Relaxed surfaces of Te17Ag2 (C2)

Miller indices refer to the conventional cell with roughly a = 7.7 Å, b = 4.6 Å, c = 35.3 Å, beta = 94.5°. A slab's termination, or an adsorbate's site, needn't be the most stable one. Unless it was free, the lattice is the bulk crystal's, which may come from another functional.

A (20-1) slab (6 Ag and 51 Te atoms), relaxed in r2SCAN+rVV10:
57
Lattice="4.5903 0 0 -2.2951 35.3006 0 0 0 24.8914" pbc="T T F"
Te 1.823 9.861 7.242
Te 2.012 15.846 7.221
Te 1.824 3.989 7.472
Te -0.461 33.4 7.678
Te -0.437 27.498 7.875
Te -0.424 21.64 7.995
Te 3.549 11.874 8.17
Ag -0.279 16.865 8.311
Te 3.529 6.01 8.356
Te 3.535 0.122 8.559
Te 1.252 29.528 8.757
Te 1.278 23.636 8.937
Te 1.745 13.811 9.141
Ag 2.027 18.163 9.154
Te 1.733 7.996 9.312
Te 1.746 2.109 9.538
Te -0.541 31.513 9.741
Te -0.227 19.576 9.875
Te -0.542 25.627 9.946
Te -0.591 10.036 11.088
Te -0.327 15.975 11.173
Te 4.028 4.135 11.302
Te 1.74 33.534 11.5
Te 1.723 21.835 11.735
Te 1.734 27.637 11.704
Te 1.2 12.014 12.088
Ag 1.955 17.193 12.093
Te 1.228 6.13 12.246
Te 1.233 0.23 12.446
Te -1.067 29.63 12.645
Ag -0.34 18.568 12.798
Te -1.095 23.747 12.803
Te 4.029 8.124 13.187
Te -0.572 13.926 13.156
Te 4.036 2.227 13.392
Te 1.733 31.626 13.589
Te 1.968 19.786 13.718
Te 1.704 25.725 13.804
Te 1.753 10.134 14.945
Te 2.069 16.185 15.016
Te 1.755 4.248 15.15
Te -0.549 33.652 15.354
Te -0.562 27.765 15.579
Ag -0.268 17.598 15.738
Te -0.55 21.95 15.751
Te 3.573 12.125 15.954
Te 3.547 6.233 16.135
Te 3.535 0.339 16.332
Te 1.234 29.75 16.535
Ag 2.016 18.896 16.581
Te 1.253 23.887 16.721
Te 1.871 14.121 16.896
Te 1.858 8.263 17.017
Te 1.834 2.361 17.214
Te -0.472 31.772 17.419
Te -0.472 25.9 17.649
Te -0.283 19.915 17.67

A (10-1) slab (6 Ag and 51 Te atoms), relaxed in r2SCAN+rVV10 with the first 22 atoms held:
57
Lattice="4.5903 0 0 0 35.6234 0 0 0 26.6723" pbc="T T F"
Te 4.048 27.086 11.248
Te 3.519 7.426 11.727
Te 1.78 15.298 11.705
Te 4.382 21.137 11.858
Te 1.727 35.122 11.885
Te 1.732 9.51 12.458
Te 3.517 1.586 12.602
Te 1.732 29.286 12.747
Te 1.727 3.674 13.319
Te 4.382 17.659 13.346
Te 1.78 23.498 13.5
Te 3.519 31.369 13.478
Te 4.048 11.71 13.956
Ag 2.063 18.992 14.124
Te 1.729 33.458 14.198
Te 3.564 25.539 14.307
Te 1.269 13.786 14.705
Te 4.024 5.866 14.814
Ag 4.358 20.333 14.887
Te 1.753 27.615 15.055
Te 1.224 7.955 15.534
Te 4.076 15.827 15.512
Te 4.138 4.591 7.176
Te 1.24 6.725 7.931
Te 4.148 34.485 8.099
Te 1.272 0.959 8.751
Te 4.036 8.62 8.751
Te 4.141 28.705 8.975
Te 4.066 3.034 9.476
Te 2.046 17.167 9.53
Te 1.246 30.812 9.634
Te 4.188 22.961 9.742
Te 1.803 11.152 10.161
Te 4.042 32.89 10.39
Ag 4.339 18.311 10.466
Te 1.302 25.034 10.472
Te 3.537 13.262 10.876
Te 1.734 5.318 10.983
Ag 2.052 19.675 11.194
Te 2.079 21.663 15.638
Te 4.058 0.04 15.666
Te 4.017 10.103 16.27
Te 1.269 2.135 16.403
Te 4.059 29.831 16.588
Te 4.141 4.209 17.07
Te 2.112 18.238 17.233
Te 1.257 31.924 17.316
Te 4.105 24.049 17.398
Te 1.948 12.22 17.907
Ag 4.376 19.674 17.856
Te 4.155 34.043 17.947
Te 1.293 26.094 18.167
Te 3.812 14.198 18.375
Ag 2.071 21.037 18.575
Te 4.157 28.197 18.852
Te 2.114 16.334 19.255
Te 4.363 22.196 19.517

A (100) slab (6 Ag and 51 Te atoms), relaxed in r2SCAN+rVV10 with the first 22 atoms held:
57
Lattice="4.5903 0 0 0 35.3946 0 0 0 27.1054" pbc="T T F"
Te 1.727 33.207 11.445
Te 3.564 23.327 11.749
Te 1.729 3.704 11.844
Te 2.087 19.253 12.242
Te 3.519 29.2 12.193
Te 1.753 9.595 12.263
Te 3.517 35.092 12.595
Te 2.087 15.536 12.947
Te 1.753 25.194 12.926
Te 3.519 5.589 12.996
Te 1.729 31.085 13.346
Te 3.564 11.462 13.44
Te 1.727 1.582 13.744
Ag 4.358 16.671 13.994
Te 1.732 7.466 14.158
Te 4.076 21.205 14.353
Te 1.78 13.282 14.668
Te 4.027 27.02 14.863
Ag 2.063 17.816 15.027
Te 4.022 32.905 15.277
Te 1.269 23.025 15.581
Te 4.024 3.401 15.675
Te 4.177 27.658 7.407
Te 4.154 33.456 7.707
Te 4.148 3.962 8.052
Te 4.163 9.862 8.435
Te 1.39 29.532 8.455
Te 1.268 0.001 8.743
Te 1.265 5.887 9.122
Te 4.329 15.889 9.08
Te 4.268 25.594 9.184
Te 1.297 11.773 9.552
Te 4.104 31.404 9.618
Te 4.064 1.879 9.92
Te 4.068 7.772 10.287
Ag 2.035 16.812 10.259
Te 1.845 21.482 10.557
Te 4.102 13.609 10.736
Te 1.624 27.277 10.984
Ag 4.343 17.981 11.275
Te 1.229 28.893 16.048
Te 4.061 9.276 16.077
Te 4.364 18.933 16.065
Te 1.231 34.789 16.451
Te 4.103 24.896 16.741
Te 4.307 15.222 16.813
Te 1.24 5.277 16.857
Te 4.125 30.822 17.139
Te 1.312 11.128 17.279
Te 4.127 1.323 17.536
Ag 1.972 16.464 17.771
Te 4.15 7.208 17.947
Te 1.992 20.784 18.312
Te 4.189 12.974 18.469
Ag 4.253 17.657 18.744
Te 3.998 22.157 19.384
Te 1.947 18.495 19.982

A (100) slab (6 Ag and 51 Te atoms), relaxed in r2SCAN+rVV10 with the first 22 atoms held:
57
Lattice="4.5903 0 0 0 35.3946 0 0 0 27.1054" pbc="T T F"
Te 1.727 33.207 11.445
Te 3.564 23.327 11.749
Te 1.729 3.704 11.844
Te 2.087 19.253 12.242
Te 3.519 29.2 12.193
Te 1.753 9.595 12.263
Te 3.517 35.092 12.595
Te 2.087 15.536 12.947
Te 1.753 25.194 12.926
Te 3.519 5.589 12.996
Te 1.729 31.085 13.346
Te 3.564 11.462 13.44
Te 1.727 1.582 13.744
Ag 4.358 16.671 13.994
Te 1.732 7.466 14.158
Te 4.076 21.205 14.353
Te 1.78 13.282 14.668
Te 4.027 27.02 14.863
Ag 2.063 17.816 15.027
Te 4.022 32.905 15.277
Te 1.269 23.025 15.581
Te 4.024 3.401 15.675
Te 4.183 27.622 7.408
Te 4.162 33.442 7.708
Te 4.148 3.955 8.049
Te 4.163 9.862 8.434
Te 1.381 29.51 8.461
Te 1.269 35.386 8.742
Te 1.264 5.881 9.117
Te 4.331 15.892 9.08
Te 4.294 25.549 9.17
Te 1.304 11.771 9.548
Te 4.108 31.391 9.621
Te 4.065 1.871 9.919
Te 4.072 7.767 10.283
Ag 2.037 16.814 10.257
Te 1.836 21.485 10.56
Te 4.107 13.608 10.727
Te 1.627 27.274 10.986
Ag 4.344 17.978 11.276
Te 4.056 9.279 16.087
Te 4.364 18.929 16.065
Te 1.223 28.894 16.054
Te 1.233 34.788 16.449
Te 4.105 24.899 16.737
Te 4.277 15.221 16.829
Te 1.242 5.277 16.853
Te 4.121 30.824 17.141
Te 1.31 11.127 17.288
Te 4.127 1.322 17.535
Ag 1.945 16.465 17.772
Te 4.15 7.205 17.951
Te 1.957 20.801 18.344
Te 4.189 12.971 18.486
Ag 4.225 17.664 18.743
Te 4.096 22.069 19.394
Te 1.922 18.494 19.995

A (31-1) slab (10 Ag and 85 Te atoms), relaxed in r2SCAN+rVV10 with the first 38 atoms held:
95
Lattice="7.8855 0 0 -2.5192 35.2853 0 0 0 25.4075" pbc="T T F"
Te 3.157 1.929 11.24
Te 5.239 5.865 11.209
Te 3.185 7.828 11.231
Te 5.287 11.754 11.247
Te 1.001 19.427 11.228
Te 2.687 35.245 11.231
Te 3.203 13.664 11.331
Te 2.687 23.45 11.261
Te 0.605 25.403 11.285
Te 2.657 29.339 11.255
Te 0.606 31.309 11.267
Ag 3.449 18.212 11.495
Te 0.285 3.892 11.689
Te 0.329 9.798 11.694
Te 5.664 21.537 11.675
Te 5.597 27.374 11.728
Te -2.268 33.273 11.714
Ag 5.912 16.988 11.786
Te 0.516 15.772 12.077
Te 1.361 5.852 13.446
Te 7.165 1.916 13.477
Te 7.194 7.815 13.468
Te 1.41 11.742 13.484
Te 5.01 19.415 13.465
Te -1.19 23.437 13.498
Te 4.613 25.391 13.523
Te -1.22 29.327 13.492
Te 4.614 31.297 13.504
Te -1.191 35.232 13.468
Te -0.674 13.652 13.569
Ag -0.428 18.2 13.733
Te 4.294 3.88 13.927
Te 4.337 9.786 13.931
Te 1.787 21.524 13.912
Ag 2.034 16.975 14.024
Te 1.72 27.362 13.965
Te 1.74 33.26 13.951
Te 4.524 15.76 14.314
Te 5.789 21.492 7.146
Te 0.268 3.89 7.358
Te 0.348 9.781 7.354
Te 5.612 27.354 7.358
Te -2.283 33.262 7.367
Te 0.452 15.726 7.521
Ag 6.245 17.263 8.043
Te 4.461 19.304 8.3
Te 7.115 1.922 9.013
Te 1.304 5.86 9.01
Te 7.158 7.838 9.011
Te -0.754 13.692 9.028
Te -1.313 23.408 8.985
Te 4.522 25.391 8.98
Te -1.267 29.331 9.019
Te 4.567 31.292 9.019
Te -1.247 35.238 9.011
Te 1.282 11.783 9.051
Te 4.204 3.89 9.518
Te 4.237 9.805 9.522
Te 1.604 21.575 9.525
Te 1.653 33.269 9.54
Ag 1.635 17.1 9.596
Te 1.629 27.367 9.559
Te 4.284 15.861 9.839
Ag 6.489 19.211 10.039
Ag -0.881 15.782 15.445
Te 1.318 19.308 15.64
Te 3.285 1.936 15.718
Te 5.304 5.815 15.724
Te 3.335 7.828 15.727
Te 2.725 23.414 15.75
Te 0.689 25.403 15.733
Te 0.71 31.323 15.736
Te 2.738 35.209 15.737
Te 5.319 11.701 15.755
Te 2.687 29.312 15.761
Te 3.346 13.672 15.913
Ag 4.02 17.986 15.935
Te 0.352 3.882 16.025
Te 0.422 9.767 15.99
Te 5.592 27.394 16.088
Te -2.226 33.28 16.061
Te 5.612 21.52 16.234
Ag -0.907 18.038 17.021
Te 1.063 15.969 17.288
Te 1.344 5.832 17.823
Te -0.513 7.839 17.837
Te 7.289 1.951 17.855
Te 1.534 11.613 17.866
Te -1.412 23.52 17.944
Te 4.567 25.498 17.906
Te -1.325 29.343 17.881
Te 4.699 31.35 17.883
Te -1.252 35.233 17.857
Te 4.957 19.481 18.043
Te -0.231 13.675 18.256

A (11-1) slab (6 Ag and 51 Te atoms), relaxed in r2SCAN+rVV10 with the first 22 atoms held:
57
Lattice="4.4767 0 0 0.2691 35.3741 0 0 0 25.9889" pbc="T T F"
Te 1.079 24.249 10.927
Te 3.246 16.572 11.131
Te 3.258 10.582 11.16
Te 3.207 4.692 11.582
Ag 1.607 19.07 11.906
Te 1.463 14.515 11.986
Te 3.418 34.178 12.034
Te 1.482 8.688 12.333
Te 3.376 28.297 12.483
Te 1.436 2.806 12.774
Te 3.445 22.476 12.913
Te 3.305 12.679 13.097
Te 1.649 32.293 13.229
Te 3.266 6.802 13.487
Ag 3.591 17.956 13.478
Te 1.622 26.405 13.693
Te 3.21 0.914 13.937
Te 1.977 20.456 14.294
Te 3.425 30.401 14.391
Te 3.432 24.529 14.858
Te 1.135 10.862 15.091
Te 1.122 16.852 15.062
Te 0.989 16.549 6.977
Te 0.966 10.372 7.275
Te 0.84 4.475 7.739
Te 3.847 14.382 7.944
Ag 3.332 17.982 8.047
Te 1.039 33.952 8.197
Te 3.701 8.484 8.388
Te 0.977 28.07 8.649
Te 3.6 2.562 8.848
Te 0.952 22.22 9.015
Te 1.075 12.513 9.109
Te 3.804 32.039 9.305
Te 0.972 6.567 9.587
Ag 1.105 17.593 9.623
Te 3.752 26.151 9.751
Te 0.893 0.666 10.049
Te 4.046 20.078 10.147
Te 1.106 30.148 10.505
Te 1.023 4.955 15.484
Ag 4.111 19.421 15.733
Te 1.209 34.442 15.934
Te 3.807 14.832 16.017
Te 3.807 8.974 16.272
Te 1.1 28.539 16.384
Te 3.707 3.09 16.695
Te 1.071 12.903 17.001
Te 1.087 22.572 16.954
Te 3.889 32.573 17.139
Ag 1.883 18.807 17.235
Te 1.041 7.048 17.345
Te 3.758 26.662 17.577
Te 0.936 1.163 17.789
Te 1.105 30.635 18.235
Te 4.337 20.387 18.332
Te 1.013 24.727 18.678
